Relaxed structures: Fm-3m KBr(110) on Pmn21 Ag3PS4(100)

3 cells of KBr(110) on 2 of Ag3PS4(100), with [001] along [001]; the film is strained by −0.9% and −1.3% in the plane and +1.0% along its normal. The learned potential PET-MAD placed the film on the substrate, for up to three pairs of terminations. DFT then relaxed up to 6 Å on each side of the interface, with the rest of the substrate held and the rest of the film rigid, and the same atoms of each slab alone.

The interface (36 Ag, 24 Br, 24 K, 12 P and 48 S atoms), relaxed in r2SCAN+rVV10:
144
Lattice="6.4887 0 0 0 13.7094 0 0 0 53.76" pbc="T T F"
S 2.306 4.721 6.554
S 2.306 11.575 6.554
Ag 2.639 2.482 7.168
Ag 2.639 9.336 7.168
S 5.258 5.432 7.886
S 5.258 12.287 7.886
P 3.236 5.496 8.176
P 3.236 12.351 8.176
S 2.385 0.536 8.434
S 2.385 7.39 8.434
Ag 6.286 0.552 8.854
Ag 6.286 7.407 8.854
Ag 3.548 2.122 10.017
S 2.688 4.559 9.958
Ag 3.548 8.976 10.017
S 2.688 11.413 9.958
Ag 0.139 4.883 10.127
Ag 0.139 11.738 10.127
S 5.987 2.406 10.442
S 5.987 9.261 10.442
P 0.167 1.339 12.095
S 2.207 1.321 12.095
Ag 3.223 5.852 12.095
S 5.789 6.331 12.095
P 0.167 8.193 12.095
S 2.207 8.176 12.095
Ag 3.223 12.707 12.095
S 5.789 13.186 12.095
S 6.021 2.363 13.77
Ag 0.337 4.81 13.782
S 6.021 9.218 13.77
Ag 0.337 11.664 13.782
Ag 3.581 2.045 14.187
S 2.776 4.492 14.199
Ag 3.581 8.9 14.187
S 2.776 11.346 14.199
S 2.545 0.523 15.874
Ag 6.468 1.003 15.874
P 3.411 5.516 15.874
S 5.451 5.534 15.874
S 2.545 7.378 15.874
Ag 6.468 7.857 15.874
P 3.411 12.371 15.874
S 5.451 12.388 15.874
S 2.776 4.492 17.549
S 2.776 11.346 17.549
Ag 3.581 2.045 17.561
Ag 3.581 8.9 17.561
S 6.021 2.363 17.977
Ag 0.337 4.81 17.966
S 6.021 9.218 17.977
Ag 0.337 11.664 17.966
P 0.167 1.339 19.652
S 2.207 1.321 19.652
Ag 3.223 5.852 19.652
S 5.789 6.331 19.652
P 0.167 8.193 19.652
S 2.207 8.176 19.652
Ag 3.223 12.707 19.652
S 5.789 13.186 19.652
S 6.021 2.363 21.327
Ag 0.337 4.81 21.339
S 6.021 9.218 21.327
Ag 0.337 11.664 21.339
Ag 3.581 2.045 21.744
Ag 3.581 8.9 21.744
S 2.776 4.492 21.756
S 2.776 11.346 21.756
Ag 0.173 7.506 23.102
Ag 0.1 0.835 23.292
S 2.633 0.543 23.495
S 5.444 5.34 23.513
P 3.399 5.485 23.461
S 2.685 7.411 23.5
P 3.417 12.344 23.456
S 5.46 12.295 23.461
S 2.638 4.556 25.155
S 2.755 11.368 25.159
S 5.978 2.213 25.345
S 6.153 8.835 25.283
Ag 3.427 2.125 25.403
Ag 3.635 8.955 25.392
Ag 0.232 11.383 25.503
Ag 0.037 4.721 25.753
Ag 3.619 6.278 26.747
Ag 3.396 13.274 26.776
P 6.466 1.298 27.151
P 0.222 8.255 27.186
S 5.883 13.036 27.259
S 2.009 1.534 27.525
S 2.266 8.312 27.488
S 6.011 6.307 27.674
Ag 1.006 4.053 28.331
S 5.851 9.636 28.401
S 5.455 2.315 28.578
Ag 1.624 10.338 29.363
Br 2.349 12.592 30.522
K 5.579 13.099 30.462
Br 2.095 4.028 30.812
K 5.308 3.987 31.048
K 5.457 8.256 31.066
Br 2.245 8.331 31.185
K 2.191 1.449 32.992
Br 5.435 1.506 33.102
Br 5.527 10.779 33.112
K 2.28 10.72 33.225
K 2.166 6.079 33.319
Br 5.415 6.086 33.354
Br 2.22 3.819 35.545
K 5.465 3.819 35.545
Br 2.22 8.389 35.545
K 5.465 8.389 35.545
Br 2.22 12.959 35.545
K 5.465 12.959 35.545
K 2.22 1.534 37.882
Br 5.465 1.534 37.882
K 2.22 6.104 37.882
Br 5.465 6.104 37.882
K 2.22 10.674 37.882
Br 5.465 10.674 37.882
Br 2.22 3.819 40.219
K 5.465 3.819 40.219
Br 2.22 8.389 40.219
K 5.465 8.389 40.219
Br 2.22 12.959 40.219
K 5.465 12.959 40.219
K 2.22 1.534 42.556
Br 5.465 1.534 42.556
K 2.22 6.104 42.556
Br 5.465 6.104 42.556
K 2.22 10.674 42.556
Br 5.465 10.674 42.556
Br 2.225 3.821 44.898
K 5.468 3.821 44.936
Br 2.225 8.391 44.898
K 5.468 8.391 44.936
Br 2.225 12.96 44.898
K 5.468 12.96 44.936
K 2.217 1.532 47.14
K 2.217 6.102 47.14
K 2.217 10.672 47.14
Br 5.464 1.54 47.202
Br 5.464 6.109 47.202
Br 5.464 10.679 47.202

The strained slab of Fm-3m KBr(110) alone (24 Br and 24 K atoms), relaxed in r2SCAN+rVV10:
48
Lattice="6.4887 0 0 0 13.7094 0 0 0 30.24" pbc="T T F"
Br 2.224 3.82 6.969
K 5.466 3.817 7.031
Br 2.224 8.39 6.969
K 5.466 8.387 7.031
Br 2.224 12.96 6.969
K 5.466 12.957 7.031
K 2.226 1.533 9.234
K 2.226 6.103 9.234
K 2.226 10.673 9.234
Br 5.469 1.535 9.272
Br 5.469 6.105 9.272
Br 5.469 10.675 9.272
Br 2.226 3.818 11.613
K 5.47 3.818 11.613
Br 2.226 8.388 11.613
K 5.47 8.388 11.613
Br 2.226 12.958 11.613
K 5.47 12.958 11.613
K 2.226 1.533 13.95
Br 5.47 1.533 13.95
K 2.226 6.103 13.95
Br 5.47 6.103 13.95
K 2.226 10.673 13.95
Br 5.47 10.673 13.95
Br 2.226 3.818 16.287
K 5.47 3.818 16.287
Br 2.226 8.388 16.287
K 5.47 8.388 16.287
Br 2.226 12.958 16.287
K 5.47 12.958 16.287
K 2.226 1.533 18.625
Br 5.47 1.533 18.625
K 2.226 6.103 18.625
Br 5.47 6.103 18.625
K 2.226 10.673 18.625
Br 5.47 10.673 18.625
Br 2.23 3.82 20.966
K 5.474 3.82 21.004
Br 2.23 8.39 20.966
K 5.474 8.39 21.004
Br 2.23 12.96 20.966
K 5.474 12.96 21.004
K 2.223 1.532 23.209
K 2.223 6.101 23.209
K 2.223 10.671 23.209
Br 5.469 1.539 23.271
Br 5.469 6.109 23.271
Br 5.469 10.678 23.271
